Relaxed structures from a DFT study of interstitial H in GaAs (F-43m)

They can include metastable forms, forms that only their symmetry keeps from distorting, and reference structures, such as a clean host or a free molecule. Many lattices were held, and may come from another functional. Learned potentials proposed many of the starting structures, and made any amorphous part.

A supercell with the defect (108 As, 108 Ga and 1 H atoms, charge +1), relaxed in r2SCAN:
217
Lattice="0 0 -17.0037 17.0042 0 0 0 -17.0043 0" pbc="T T T"
Ga 11.339 -16.999 -16.998
Ga 8.503 -14.173 -17.001
Ga 14.175 -14.171 -17
Ga 0.002 -11.339 -17.002
Ga 5.669 -11.336 -17.002
Ga 11.342 -11.346 -16.996
Ga 2.832 -8.502 -17.002
Ga 8.504 -8.501 -16.992
Ga 14.196 -8.508 -16.978
Ga 0.005 -5.666 -16.998
Ga 5.66 -5.664 -16.997
Ga 11.342 -5.662 -16.982
Ga 2.834 -2.831 -17
Ga 8.498 -2.809 -16.978
Ga 14.175 -2.83 -16.999
Ga 0.002 0.001 -17.001
As 1.418 -15.586 -15.586
As 7.084 -15.588 -15.588
As 12.756 -15.585 -15.584
As 4.251 -12.753 -15.589
As 9.919 -12.756 -15.585
As 15.588 -12.753 -15.586
As 1.417 -9.92 -15.587
As 7.085 -9.92 -15.586
As 12.755 -9.92 -15.585
As 4.249 -7.086 -15.586
As 9.92 -7.084 -15.583
As 15.598 -7.081 -15.576
As 1.419 -4.249 -15.585
As 7.084 -4.25 -15.586
As 12.759 -4.245 -15.578
As 4.251 -1.416 -15.586
As 9.923 -1.406 -15.576
As 15.59 -1.415 -15.585
Ga 8.501 -17 -14.165
Ga 0 -14.172 -14.17
Ga 5.665 -14.173 -14.173
Ga 11.339 -14.171 -14.168
Ga 2.832 -11.34 -14.173
Ga 8.502 -11.34 -14.171
Ga 14.172 -11.339 -14.168
Ga 0.004 -8.505 -14.165
Ga 5.665 -8.503 -14.171
Ga 11.339 -8.504 -14.168
Ga 2.834 -5.667 -14.169
Ga 8.501 -5.665 -14.169
Ga 14.176 -5.666 -14.164
Ga 0.002 -2.832 -14.168
Ga 5.666 -2.833 -14.169
Ga 11.339 -2.829 -14.164
Ga 2.833 0 -14.17
Ga 14.173 0.001 -14.168
As 4.25 -15.588 -12.754
As 9.921 -15.589 -12.755
As 15.588 -15.587 -12.752
As 1.416 -12.754 -12.754
As 7.083 -12.757 -12.758
As 12.754 -12.753 -12.753
As 4.248 -9.921 -12.758
As 9.919 -9.922 -12.756
As 15.587 -9.92 -12.753
As 1.415 -7.083 -12.755
As 7.083 -7.085 -12.757
As 12.755 -7.086 -12.754
As 4.25 -4.25 -12.754
As 9.918 -4.249 -12.755
As 15.589 -4.249 -12.751
As 1.417 -1.416 -12.753
As 7.084 -1.417 -12.754
As 12.755 -1.415 -12.75
Ga 2.83 -14.174 -11.34
Ga 8.496 -14.183 -11.349
Ga 14.171 -14.171 -11.336
Ga 5.659 -11.346 -11.347
Ga 11.338 -11.336 -11.341
Ga 17.001 -11.34 -11.338
Ga 2.821 -8.509 -11.349
Ga 8.495 -8.509 -11.349
Ga 14.172 -8.502 -11.338
Ga 0.001 -5.667 -11.336
Ga 5.668 -5.667 -11.342
Ga 11.343 -5.661 -11.346
Ga 2.833 -2.834 -11.337
Ga 8.503 -2.832 -11.339
Ga 14.174 -2.831 -11.336
Ga 0 0 -11.337
Ga 5.665 -0.003 -11.339
Ga 11.338 0.001 -11.336
As 1.416 -15.588 -9.92
As 7.083 -15.592 -9.923
As 12.754 -15.587 -9.919
As 4.247 -12.757 -9.923
As 9.925 -12.776 -9.941
As 15.585 -12.753 -9.919
As 1.412 -9.921 -9.922
As 7.078 -9.926 -9.931
As 12.753 -9.92 -9.919
As 4.228 -7.077 -9.942
As 9.918 -7.086 -9.938
As 15.588 -7.086 -9.921
As 12.754 -4.25 -9.921
As 1.416 -4.25 -9.92
As 7.084 -4.25 -9.92
As 4.25 -1.419 -9.92
As 9.919 -1.416 -9.922
As 15.588 -1.416 -9.919
Ga 8.487 -11.386 -8.551
Ga 5.619 -8.518 -8.551
Ga 5.659 -14.182 -8.511
Ga 11.338 -14.176 -8.501
Ga 17.001 -14.173 -8.505
Ga 2.823 -11.346 -8.511
Ga 14.172 -11.336 -8.501
Ga -0.001 -8.503 -8.505
Ga 11.339 -8.481 -8.527
Ga 2.828 -5.667 -8.502
Ga 8.523 -5.664 -8.528
Ga 14.177 -5.664 -8.51
Ga 0 -2.833 -8.504
Ga 5.668 -2.832 -8.502
Ga 11.341 -2.828 -8.51
Ga 2.831 -0.003 -8.505
Ga 8.502 -0.001 -8.506
Ga 14.172 0 -8.504
As 4.247 -15.592 -7.087
As 9.919 -15.591 -7.087
As 15.587 -15.588 -7.086
As 1.412 -12.757 -7.087
As 7.078 -12.766 -7.092
As 12.754 -12.754 -7.085
As 9.944 -9.977 -7.141
As 4.239 -9.926 -7.092
As 15.588 -9.92 -7.085
As 1.413 -7.085 -7.088
As 7.026 -7.057 -7.144
As 12.759 -7.089 -7.088
As 4.25 -4.25 -7.087
As 9.915 -4.244 -7.089
As 15.588 -4.25 -7.086
As 1.416 -1.417 -7.086
As 7.084 -1.416 -7.086
As 12.754 -1.416 -7.086
Ga 8.179 -8.822 -5.99
Ga 0.005 -17 -5.669
Ga 2.822 -14.183 -5.674
Ga 8.495 -14.184 -5.675
Ga 14.173 -14.174 -5.667
Ga 5.619 -11.385 -5.684
Ga -0.001 -11.34 -5.668
Ga 2.821 -8.509 -5.675
Ga 14.182 -8.501 -5.666
Ga 0.001 -5.665 -5.669
Ga 11.421 -5.583 -5.709
Ga 2.831 -2.832 -5.667
Ga 8.504 -2.822 -5.667
Ga 14.196 -2.808 -5.672
Ga 5.664 -0.001 -5.669
Ga 11.339 0.001 -5.669
Ga 11.34 -11.362 -5.646
Ga 5.642 -5.664 -5.647
H 9.262 -7.745 -4.916
As 7.083 -15.591 -4.251
As 12.756 -15.589 -4.251
As 9.919 -12.773 -4.252
As 15.589 -12.756 -4.251
As 1.414 -9.921 -4.251
As 12.761 -9.924 -4.254
As 4.232 -7.086 -4.253
As 1.415 -4.249 -4.252
As 7.081 -4.244 -4.256
As 4.248 -1.416 -4.252
As 1.415 -15.589 -4.249
As 4.229 -12.775 -4.245
As 7.028 -9.977 -4.225
As 15.591 -7.084 -4.25
As 12.793 -4.211 -4.236
As 9.92 -1.413 -4.25
As 15.599 -1.406 -4.247
As 10.146 -6.862 -4.025
Ga 14.176 -17 -2.831
Ga 0.002 -14.171 -2.832
Ga 5.669 -14.176 -2.833
Ga 11.344 -14.182 -2.826
Ga 8.524 -11.362 -2.83
Ga 2.829 -11.336 -2.832
Ga 14.178 -11.346 -2.828
Ga 0.002 -8.504 -2.831
Ga 5.643 -8.481 -2.831
Ga 2.824 -5.661 -2.827
Ga 14.192 -5.662 -2.828
Ga 8.46 -5.584 -2.75
Ga 0.006 -2.829 -2.831
Ga 5.66 -2.828 -2.83
Ga 11.343 -2.813 -2.827
Ga 2.834 0.001 -2.832
Ga 8.501 0.001 -2.831
Ga 11.421 -8.548 -2.749
As 4.251 -15.587 -1.416
As 9.919 -15.589 -1.415
As 15.59 -15.585 -1.415
As 1.417 -12.753 -1.416
As 7.084 -12.754 -1.417
As 12.755 -12.756 -1.416
As 4.251 -9.92 -1.417
As 9.916 -9.924 -1.409
As 15.589 -9.92 -1.416
As 1.415 -7.085 -1.415
As 7.082 -7.089 -1.411
As 12.792 -7.071 -1.378
As 4.249 -4.25 -1.416
As 9.934 -4.212 -1.378
As 15.595 -4.245 -1.411
As 1.42 -1.415 -1.415
As 7.084 -1.416 -1.416
As 12.76 -1.409 -1.41
Ga 2.834 -14.171 0
Ga 5.666 0 0.001
